Relaxed point defects in PtSO4 (C2/c)

Each is one defect in a periodic cell, named by the atoms that it adds and removes. Nearby atoms may have rearranged, and its site needn't be the most stable one. Unless it was free, the lattice is the bulk crystal's, which may come from another functional.

O in place of one Pt atom (O41Pt9S10, charge -3, atomic moments summing to 1 μB), loosely relaxed in r2SCAN:
60
Lattice="5.3047 3.5454 -7.4061 -1.9073 7.0907 7.2189 10.1923 -3.5454 -0.5614" pbc="T T T"
O 13.992 -0.215 -6.588
S 4.95 4.186 -5.575
O 6.106 3.315 -5.147
O 7.92 1.415 -4.511
O 4.486 4.842 -4.304
Pt 12.838 1.739 -4.247
Pt 9.296 5.283 -4.054
Pt 6.075 1.837 -3.792
O 10.981 2.224 -3.595
O 7.519 5.524 -3.16
O 4.239 2.248 -3.093
O 9.498 3.845 -2.655
O 6.143 0.279 -2.452
S 10.723 3.056 -2.397
O 11.277 -2.55 -2.261
O 2.655 3.846 -2.282
O 5.921 7.07 -2.306
S 7.282 -0.613 -2.141
O 11.912 3.886 -2.143
S 7.148 6.376 -1.992
S 3.838 3.006 -1.862
O 8.512 0.134 -1.775
O 8.332 7.246 -1.731
O 5.008 3.912 -1.552
O 10.432 2.189 -1.231
O 6.881 -1.443 -0.976
O 3.728 9.337 -0.994
O 3.48 2.193 -0.765
O 6.941 5.531 -0.774
Pt 12.062 5.47 -0.818
Pt 8.581 1.743 -0.521
Pt 8.422 8.815 -0.452
O 10.156 5.103 -0.09
Pt 5.051 5.275 -0.066
O 6.727 1.383 0.244
O 6.594 8.454 0.341
O 8.631 3.366 0.642
O 3.169 5.045 0.666
O 0.094 1.566 0.863
O 5.103 -0.248 0.999
S 9.812 4.198 1.046
O 5.141 6.788 1.304
S 6.284 0.559 1.393
O 10.995 3.43 1.398
S 6.331 7.636 1.548
O 7.441 -0.265 1.802
O 1.323 4.067 1.83
O 3.639 3.119 1.931
S 2.767 4.327 1.911
O 7.537 6.871 1.87
O 9.332 4.997 2.187
O 5.828 1.444 2.482
Pt 7.491 5.164 3.073
O 2.933 5.124 3.152
O 9.059 2.247 3.286
Pt 0.766 5.338 3.62
O 5.687 5.611 3.935
O 7.466 3.507 4.161
S 9.025 3.157 4.66
O 0.495 6.249 5.318

O in place of one S atom (O41Pt10S9, charge -2, atomic moments summing to 1.7 μB), loosely relaxed in r2SCAN:
60
Lattice="5.3047 3.5454 -7.4061 -1.9073 7.0907 7.2189 10.1923 -3.5454 -0.5614" pbc="T T T"
O 4.796 3.736 -5.586
O 5.988 2.992 -5.43
O 7.924 1.382 -4.63
Pt 13.006 1.906 -4.088
Pt 9.386 5.287 -4.106
Pt 6.046 1.778 -3.921
O 4.633 5.452 -3.798
O 10.916 2.102 -3.569
O 7.569 5.75 -3.365
O 4.258 2.246 -3.115
O 9.366 3.78 -2.757
O 6.085 0.27 -2.417
S 10.596 2.987 -2.446
O 6.125 7.43 -2.421
S 7.272 -0.541 -2.159
O 11.748 3.85 -2.169
S 7.304 6.576 -2.171
O 2.896 3.979 -2.141
O 8.478 0.279 -1.889
S 4.023 3.04 -1.903
O 8.529 7.365 -1.881
O 5.279 3.747 -1.519
O 10.295 2.197 -1.219
O 7.021 -1.416 -0.983
O 7.021 5.742 -0.981
O 3.499 9.296 -0.854
O 3.632 2.175 -0.782
Pt 11.877 5.29 -0.628
O 9.96 -1.713 -0.533
Pt 8.471 1.744 -0.498
Pt 8.578 8.814 -0.459
Pt 1.584 1.917 -0.263
Pt 5.193 5.306 -0.239
O 10.005 4.854 0.062
O 6.647 1.315 0.261
O 6.723 8.451 0.256
O 3.334 4.965 0.485
O 8.459 3.215 0.894
O 11.946 6.457 0.917
O 5.205 -0.386 1.143
O 5.156 6.837 1.086
O 1.684 3.361 1.195
S 9.66 4.023 1.222
S 6.355 7.635 1.435
S 6.358 0.496 1.459
O 10.842 3.191 1.552
S 2.895 4.092 1.595
O 7.584 -0.218 1.838
O 7.535 6.799 1.771
O 4.059 3.234 1.935
O 9.318 4.851 2.397
O 5.929 1.357 2.584
O 2.563 4.907 2.79
Pt 7.477 5.277 3.114
Pt 0.72 5.301 3.535
O 9.066 2.143 3.674
O 5.656 5.73 3.854
O 7.422 3.713 4.387
S 8.669 3.025 4.812
O -0.384 7.481 5.618

O in place of one S atom (O41Pt10S9, charge -4), loosely relaxed in r2SCAN:
60
Lattice="5.3047 3.5454 -7.4061 -1.9073 7.0907 7.2189 10.1923 -3.5454 -0.5614" pbc="T T T"
Pt 10.446 1.749 -7.649
O 13.924 -0.601 -6.318
O 4.875 3.761 -5.57
O 6.041 2.998 -5.388
O 7.938 1.395 -4.541
Pt 12.988 1.935 -4.071
Pt 9.34 5.298 -4.066
Pt 6.068 1.808 -3.85
O 4.625 5.5 -3.745
O 10.852 2.123 -3.557
O 7.498 5.764 -3.331
O 4.272 2.289 -3.059
O 9.312 3.784 -2.696
S 10.555 2.996 -2.424
O 6.08 7.479 -2.368
O 6.111 0.296 -2.331
O 11.699 3.867 -2.161
S 7.258 6.625 -2.157
S 7.273 -0.569 -2.116
O 2.936 4.032 -2.085
S 4.09 3.135 -1.869
O 8.495 7.409 -1.905
O 8.507 0.204 -1.828
O 5.352 3.854 -1.547
O 10.242 -2.596 -1.248
O 10.289 2.185 -1.201
O 7.018 -1.45 -0.952
O 3.507 9.162 -0.967
O 7.025 5.819 -0.931
O 3.81 2.311 -0.673
Pt 11.925 5.316 -0.639
Pt 8.455 1.746 -0.475
Pt 1.86 1.65 -0.449
Pt 5.196 5.355 -0.191
O 10.025 4.917 0.077
O 6.609 1.363 0.307
O 6.661 8.53 0.322
O 3.319 4.983 0.518
O 8.408 3.309 0.83
O 1.763 3.21 1.05
O 5.163 -0.336 1.179
S 9.619 4.076 1.21
O 5.125 6.884 1.155
S 6.319 0.535 1.499
S 6.333 7.682 1.483
O 10.765 3.211 1.558
S 2.861 4.032 1.562
O 7.543 -0.201 1.846
O 7.508 6.842 1.79
O 4.063 3.245 1.962
O 9.255 4.918 2.368
O 5.909 1.383 2.636
O 2.434 4.797 2.744
Pt 7.392 5.24 3.089
O 9.014 2.312 3.621
Pt 0.603 5.323 3.553
O 5.582 5.717 3.873
O 7.278 3.578 4.185
S 8.641 3.235 4.929
O -0.007 7.26 5.523

O in place of one S atom (O41Pt10S9, charge -6, atomic moments summing to 3.8 μB), loosely relaxed in r2SCAN:
60
Lattice="5.3047 3.5454 -7.4061 -1.9073 7.0907 7.2189 10.1923 -3.5454 -0.5614" pbc="T T T"
Pt 10.399 1.746 -7.624
O 13.411 -0.089 -6.578
O 14.352 1.011 -6.453
O 10.517 3.124 -6.145
O 6.288 3.044 -5.074
O 4.42 4.744 -4.519
O 8.158 1.396 -4.372
Pt 12.95 1.754 -4.251
Pt 9.39 5.32 -4.025
Pt 6.256 1.762 -3.763
O 11.079 2.224 -3.422
O 7.36 5.802 -3.295
O 4.329 2.088 -3.175
O 9.545 3.814 -2.483
O 6.113 0.173 -2.371
O 5.907 7.488 -2.362
O 2.869 3.795 -2.313
S 7.265 -0.73 -2.169
S 10.757 3.023 -2.222
S 7.126 6.648 -2.143
S 4.125 3.041 -2.041
O 8.515 -0.048 -1.898
O 5.29 3.894 -1.9
O 11.929 3.863 -1.898
O 8.327 7.524 -1.943
O 10.309 -2.471 -1.25
O 10.498 2.117 -1.086
O 6.94 -1.607 -1.014
O 6.94 5.89 -0.904
O 3.917 2.304 -0.773
O 3.501 9.306 -0.811
Pt 8.548 1.676 -0.459
Pt 11.874 5.492 -0.546
Pt 1.942 1.684 -0.414
Pt 5.01 5.412 -0.234
O 6.609 1.247 0.249
O 9.997 5.004 0.16
O 6.657 8.594 0.415
O 3.077 5.048 0.476
O 8.409 3.41 0.956
O 1.686 3.179 1.072
S 9.599 4.161 1.303
O 5.074 7.059 1.316
S 6.388 0.486 1.48
S 2.777 4.068 1.535
O 10.772 3.312 1.641
S 6.339 7.718 1.574
O 7.606 -0.325 1.744
O 7.481 6.786 1.747
O 3.994 3.323 1.876
O 9.296 5.016 2.49
O 6.096 1.333 2.618
O 2.346 4.795 2.754
Pt 7.364 5.226 3.09
Pt 0.547 5.358 3.583
O 8.984 2.337 3.728
O 5.489 5.549 3.798
O 7.275 3.631 4.288
S 8.657 3.302 5.002
O 0.035 7.259 5.583

O in place of one S atom (O41Pt10S9, charge -1, atomic moments summing to 2.7 μB), loosely relaxed in r2SCAN:
60
Lattice="5.3047 3.5454 -7.4061 -1.9073 7.0907 7.2189 10.1923 -3.5454 -0.5614" pbc="T T T"
O 4.814 3.713 -5.59
O 5.992 2.958 -5.433
O 7.905 1.341 -4.625
Pt 12.994 1.908 -4.141
Pt 9.397 5.301 -4.11
Pt 6.028 1.736 -3.934
O 4.578 5.381 -3.936
O 10.971 2.124 -3.572
O 7.581 5.757 -3.368
O 4.229 2.206 -3.135
O 9.401 3.788 -2.766
O 6.083 0.274 -2.424
S 10.622 3 -2.438
O 6.12 7.422 -2.432
S 7.272 -0.538 -2.155
O 2.837 3.956 -2.217
S 7.304 6.574 -2.169
O 11.782 3.853 -2.147
O 8.48 0.28 -1.878
S 3.972 3.028 -1.948
O 8.524 7.363 -1.862
O 5.212 3.758 -1.576
O 10.308 2.189 -1.233
O 7.008 -1.401 -0.975
O 7.003 5.723 -0.995
O 3.558 2.182 -0.813
O 3.517 9.283 -0.831
Pt 11.891 5.274 -0.612
Pt 8.482 1.755 -0.495
Pt 8.564 8.824 -0.455
O 9.993 -1.726 -0.382
Pt 5.171 5.3 -0.265
Pt 1.567 1.929 -0.21
O 10.021 4.853 0.068
O 6.648 1.34 0.25
O 6.714 8.441 0.261
O 3.315 4.961 0.464
O 8.476 3.217 0.905
O 11.938 6.475 0.903
O 5.186 -0.353 1.13
O 5.152 6.808 1.075
O 1.687 3.372 1.228
S 9.674 4.027 1.236
S 6.34 0.524 1.443
S 6.349 7.609 1.429
O 10.864 3.206 1.567
S 2.91 4.113 1.604
O 7.568 -0.208 1.814
O 7.533 6.778 1.764
O 4.07 3.249 1.93
O 9.332 4.858 2.41
O 5.939 1.378 2.581
O 2.582 4.931 2.793
Pt 7.49 5.278 3.128
Pt 0.741 5.318 3.547
O 9.091 2.173 3.694
O 5.665 5.726 3.866
O 7.457 3.753 4.455
S 8.692 3.025 4.844
O -0.361 7.483 5.683

O in place of one S atom (O41Pt10S9, charge -3, atomic moments summing to 0.9 μB), loosely relaxed in r2SCAN:
60
Lattice="5.3047 3.5454 -7.4061 -1.9073 7.0907 7.2189 10.1923 -3.5454 -0.5614" pbc="T T T"
Pt 10.428 1.76 -7.655
O 13.91 -0.559 -6.322
O 4.865 3.802 -5.573
O 6.036 3.046 -5.389
O 7.934 1.424 -4.57
Pt 12.981 1.926 -4.061
Pt 9.355 5.297 -4.063
Pt 6.066 1.84 -3.869
O 4.599 5.456 -3.822
O 10.892 2.115 -3.534
O 7.535 5.765 -3.315
O 4.276 2.323 -3.07
O 9.343 3.788 -2.706
O 6.099 0.32 -2.355
S 10.577 2.998 -2.405
O 6.043 7.43 -2.4
S 7.249 6.628 -2.151
S 7.252 -0.546 -2.118
O 11.73 3.847 -2.127
O 2.928 4.037 -2.072
S 4.09 3.136 -1.861
O 8.464 7.451 -1.9
O 8.492 0.218 -1.817
O 5.342 3.88 -1.547
O 10.245 -2.595 -1.262
O 10.274 2.192 -1.186
O 3.507 9.162 -0.961
O 6.977 -1.411 -0.936
O 7.023 5.825 -0.923
O 3.82 2.305 -0.675
Pt 11.934 5.328 -0.621
Pt 1.864 1.641 -0.456
Pt 8.453 1.744 -0.474
Pt 5.203 5.359 -0.179
O 10.029 4.916 0.083
O 6.624 1.336 0.302
O 6.668 8.502 0.294
O 3.343 4.966 0.522
O 8.412 3.293 0.818
O 1.772 3.203 1.047
O 5.163 -0.361 1.175
S 9.622 4.069 1.209
O 5.137 6.875 1.167
S 6.322 0.513 1.495
S 6.344 7.679 1.484
O 10.768 3.208 1.563
S 2.866 4.022 1.568
O 7.52 6.853 1.811
O 7.542 -0.222 1.854
O 4.07 3.231 1.976
O 9.239 4.899 2.366
O 5.899 1.357 2.627
O 2.434 4.793 2.742
Pt 7.391 5.236 3.099
Pt 0.597 5.313 3.547
O 9.009 2.292 3.621
O 5.587 5.72 3.898
O 7.274 3.569 4.177
S 8.64 3.229 4.925
O -0.009 7.251 5.514

O in place of one S atom (O41Pt10S9, charge -5, atomic moments summing to 2.8 μB), loosely relaxed in r2SCAN:
60
Lattice="5.3047 3.5454 -7.4061 -1.9073 7.0907 7.2189 10.1923 -3.5454 -0.5614" pbc="T T T"
Pt 10.391 1.756 -7.633
O 13.432 -0.12 -6.517
O 14.32 1.033 -6.436
O 10.411 3.151 -6.157
O 6.368 3.187 -5.005
O 4.383 4.823 -4.52
O 8.138 1.384 -4.428
Pt 12.906 1.818 -4.263
Pt 9.401 5.328 -4.038
Pt 6.263 1.808 -3.796
O 11.023 2.282 -3.467
O 7.558 5.778 -3.356
O 4.356 2.181 -3.196
O 9.531 3.935 -2.566
O 6.082 0.19 -2.423
O 6.013 7.341 -2.407
S 10.745 3.093 -2.274
O 2.862 3.855 -2.337
S 7.255 -0.669 -2.164
S 7.273 6.596 -2.151
S 4.111 3.098 -2.048
O 11.922 3.911 -1.951
O 8.431 7.516 -1.951
O 8.486 0.059 -1.9
O 5.274 3.958 -1.869
O 10.307 -2.527 -1.231
O 10.411 2.236 -1.14
O 6.941 -1.502 -0.97
O 7.114 5.775 -0.967
O 3.888 2.339 -0.797
O 3.511 9.277 -0.785
Pt 8.428 1.753 -0.503
Pt 11.875 5.491 -0.518
Pt 1.927 1.669 -0.441
Pt 5.121 5.359 -0.195
O 10.017 4.953 0.183
O 6.458 1.366 0.314
O 6.643 8.5 0.361
O 3.132 4.94 0.519
O 8.396 3.382 0.96
O 1.674 3.115 1.109
S 9.604 4.11 1.319
O 5.102 6.95 1.317
S 6.256 0.529 1.482
S 2.765 3.995 1.565
S 6.351 7.659 1.554
O 10.757 3.237 1.666
O 7.501 -0.21 1.774
O 7.517 6.77 1.769
O 3.994 3.208 1.925
O 9.306 4.961 2.507
O 5.928 1.339 2.682
O 2.371 4.727 2.785
Pt 7.396 5.212 3.12
Pt 0.567 5.279 3.598
O 9.002 2.244 3.76
O 5.531 5.557 3.849
O 7.298 3.586 4.274
S 8.665 3.258 5.009
O 0.023 7.259 5.548

O in place of one S atom (O41Pt10S9, charge +1, atomic moments summing to 0.9 μB), loosely relaxed in r2SCAN:
60
Lattice="5.3047 3.5454 -7.4061 -1.9073 7.0907 7.2189 10.1923 -3.5454 -0.5614" pbc="T T T"
Pt 10.448 1.741 -7.641
O 14.315 1.425 -6.522
O 5.463 2.577 -5.409
O 7.763 1.362 -4.624
O 4.547 5.162 -4.633
Pt 12.983 1.85 -4.324
Pt 5.914 1.625 -3.829
O 11.103 2.176 -3.59
O 7.589 5.749 -3.34
O 4.137 1.962 -2.934
O 9.432 3.758 -2.822
S 10.664 3.023 -2.462
O 6.121 7.449 -2.461
O 2.741 3.863 -2.417
O 6.154 0.29 -2.345
O 11.803 3.944 -2.185
S 7.282 6.579 -2.153
S 7.339 -0.568 -2.091
S 3.832 2.997 -1.923
O 8.553 0.225 -1.792
O 8.506 7.339 -1.793
O 5.066 3.755 -1.613
O 10.381 2.201 -1.266
O 6.912 5.725 -1
O 7.005 -1.418 -0.93
O 3.614 9.204 -0.885
O 3.374 2.321 -0.685
Pt 12.003 5.221 -0.648
Pt 8.553 1.78 -0.488
Pt 5.075 5.305 -0.288
O 9.895 -2.096 -0.176
Pt 1.539 1.859 0.015
O 10.136 4.931 0.073
O 6.704 1.401 0.242
O 6.684 8.484 0.309
O 3.224 4.938 0.455
O 8.549 3.29 0.849
O 5.093 6.817 1.049
O 5.197 -0.291 1.105
S 9.733 4.092 1.232
S 6.345 0.586 1.423
O 1.656 3.347 1.379
S 6.278 7.621 1.439
O 10.927 3.285 1.588
S 2.905 4.122 1.647
O 2.219 9.577 1.578
O 7.58 -0.147 1.809
O 7.46 6.81 1.814
O 4.081 3.274 1.939
O 9.346 4.937 2.378
O 5.945 1.439 2.559
O 2.633 4.966 2.83
Pt 7.502 5.288 3.143
Pt 4.099 1.777 3.292
O 9.157 2.289 3.643
Pt 0.803 5.382 3.556
O 5.692 5.709 3.921
O 7.512 3.776 4.507
S 8.758 3.049 4.842
O -0.327 7.504 5.792

Pt in place of one O atom (O39Pt11S10, charge -2), loosely relaxed in r2SCAN:
60
Lattice="5.3047 3.5454 -7.4061 -1.9073 7.0907 7.2189 10.1923 -3.5454 -0.5614" pbc="T T T"
Pt 10.372 1.836 -7.598
O 13.756 -0.17 -6.58
O 10.406 2.935 -5.907
S 4.802 4.118 -5.686
O 5.938 3.211 -5.382
O 7.819 1.504 -4.584
O 4.547 4.962 -4.508
Pt 12.927 1.771 -4.243
Pt 5.871 1.705 -4.005
Pt 9.517 5.222 -3.846
O 3.973 2.019 -3.423
O 11.142 2.131 -3.43
O 7.649 5.777 -3.268
O 5.842 0.169 -2.669
O 9.66 3.746 -2.459
O 6.054 7.394 -2.544
O 2.74 3.799 -2.359
S 7.137 -0.428 -2.221
S 10.891 2.905 -2.187
S 7.31 6.695 -2.166
S 3.951 2.905 -2.141
O 8.185 0.574 -2.03
O 12.065 3.811 -1.951
Pt 5.979 3.223 -1.657
O 10.67 2.043 -1.066
O 6.881 -1.181 -0.972
O 3.515 2.025 -0.974
O 7.124 5.978 -0.891
O 3.564 9.289 -0.877
Pt 8.147 2.279 -0.831
Pt 11.929 5.352 -0.66
Pt 1.714 1.73 -0.23
Pt 5.391 5.199 -0.193
O 10.056 -2.154 -0.007
O 10.084 5.054 0.094
O 6.617 8.508 0.3
O 3.527 4.672 0.433
O 6.161 1.31 0.531
O 8.336 3.566 0.767
O 1.823 3.151 1.206
S 9.603 4.177 1.187
O 5.074 6.9 1.164
O 10.708 3.23 1.477
S 6.247 7.707 1.493
S 6.189 0.425 1.633
S 3.009 3.953 1.603
O 7.509 -0.27 1.79
O 7.458 6.922 1.865
O 4.123 3.148 2.144
O 9.329 4.977 2.413
O 2.525 4.91 2.634
O 6.011 1.13 2.942
Pt 7.49 5.377 3.169
Pt 0.667 5.28 3.404
O 9.022 2.142 3.589
O 5.65 5.717 3.929
O 7.522 3.808 4.465
S 8.73 3.003 4.759
O 3.126 4.103 5.43
O -0.262 7.368 5.578

Pt in place of one O atom (O39Pt11S10, charge -1, atomic moments summing to 1 μB), loosely relaxed in r2SCAN:
60
Lattice="5.3047 3.5454 -7.4061 -1.9073 7.0907 7.2189 10.1923 -3.5454 -0.5614" pbc="T T T"
Pt 10.369 1.827 -7.624
O 13.768 -0.187 -6.557
O 10.398 3.052 -6.019
S 4.813 4.103 -5.664
O 5.956 3.205 -5.352
O 7.842 1.478 -4.567
O 4.55 4.954 -4.488
Pt 12.935 1.786 -4.234
Pt 5.901 1.698 -3.986
Pt 9.475 5.27 -3.933
O 11.116 2.139 -3.455
O 4.002 2.026 -3.389
O 7.627 5.787 -3.309
O 5.877 0.173 -2.648
O 9.554 3.773 -2.593
O 6.059 7.399 -2.521
S 10.77 2.953 -2.265
O 2.835 3.852 -2.311
S 7.154 -0.477 -2.223
S 7.309 6.681 -2.175
S 3.984 2.893 -2.111
O 8.226 0.492 -1.979
O 11.946 3.819 -1.958
Pt 6.007 3.279 -1.711
O 10.41 2.12 -1.14
O 6.88 -1.246 -0.989
O 3.544 2.038 -0.944
O 7.129 5.928 -0.917
O 3.524 9.274 -0.858
Pt 11.882 5.349 -0.652
Pt 8.163 2.081 -0.627
Pt 1.729 1.731 -0.199
Pt 5.371 5.223 -0.212
O 10.076 -2.169 0.015
O 10.038 5 0.09
O 6.624 8.508 0.307
O 6.32 1.339 0.443
O 3.499 4.736 0.424
O 8.349 3.492 0.881
O 1.815 3.189 1.2
S 9.618 4.153 1.23
O 5.082 6.894 1.165
O 10.748 3.229 1.504
S 6.264 7.693 1.493
S 6.228 0.46 1.579
S 2.998 3.998 1.589
O 7.511 -0.273 1.783
O 7.471 6.901 1.853
O 4.138 3.194 2.089
O 9.361 4.98 2.439
O 2.531 4.926 2.65
O 5.991 1.206 2.846
Pt 7.509 5.367 3.171
Pt 0.682 5.288 3.435
O 9.038 2.139 3.624
O 5.656 5.702 3.9
O 7.537 3.817 4.482
S 8.73 2.996 4.793
O 3.142 4.063 5.44
O -0.253 7.343 5.64

Pt in place of one O atom (O39Pt11S10, charge +1, atomic moments summing to 1 μB), loosely relaxed in r2SCAN:
60
Lattice="5.3047 3.5454 -7.4061 -1.9073 7.0907 7.2189 10.1923 -3.5454 -0.5614" pbc="T T T"
Pt 10.389 1.809 -7.632
O 13.768 -0.231 -6.515
S 4.797 4.076 -5.611
O 5.965 3.197 -5.295
O 7.862 1.424 -4.546
O 4.516 4.899 -4.411
Pt 12.886 1.752 -4.213
Pt 5.965 1.748 -3.889
O 11.04 2.13 -3.447
O 7.635 5.836 -3.39
O 4.048 2.012 -3.328
O 9.445 3.84 -2.765
O 5.957 0.23 -2.54
O 6.097 7.441 -2.506
S 10.617 3.027 -2.355
O 2.853 3.836 -2.27
S 7.201 -0.508 -2.171
S 7.331 6.683 -2.216
S 3.949 2.844 -2.052
O 11.801 3.823 -1.968
O 8.332 0.41 -1.877
O 8.498 7.538 -1.92
Pt 6.014 3.348 -1.662
O 10.154 2.237 -1.186
O 6.911 -1.304 -0.965
O 7.096 5.849 -1
O 3.541 2.01 -0.886
O 3.471 9.239 -0.836
Pt 11.819 5.348 -0.65
Pt 8.294 1.894 -0.511
Pt 5.275 5.325 -0.315
Pt 1.708 1.73 -0.133
O 10.067 -2.174 0.086
O 9.965 4.961 0.07
O 6.543 1.316 0.313
O 3.411 4.847 0.35
O 6.646 8.494 0.326
O 8.373 3.347 0.896
O 5.109 -0.351 1.244
O 1.803 3.249 1.198
S 9.626 4.1 1.222
O 5.115 6.844 1.164
S 6.3 0.484 1.52
O 10.787 3.218 1.477
S 2.978 4.082 1.543
S 6.306 7.664 1.499
O 7.52 -0.302 1.803
O 7.496 6.854 1.847
O 4.171 3.306 1.972
O 9.341 4.894 2.434
O 2.552 4.984 2.637
O 6.008 1.334 2.692
Pt 7.516 5.325 3.174
Pt 4.162 1.818 3.326
Pt 0.712 5.325 3.453
O 9.068 2.14 3.668
O 5.684 5.737 3.91
O 7.541 3.813 4.513
S 8.726 2.981 4.84
O -0.26 7.315 5.741
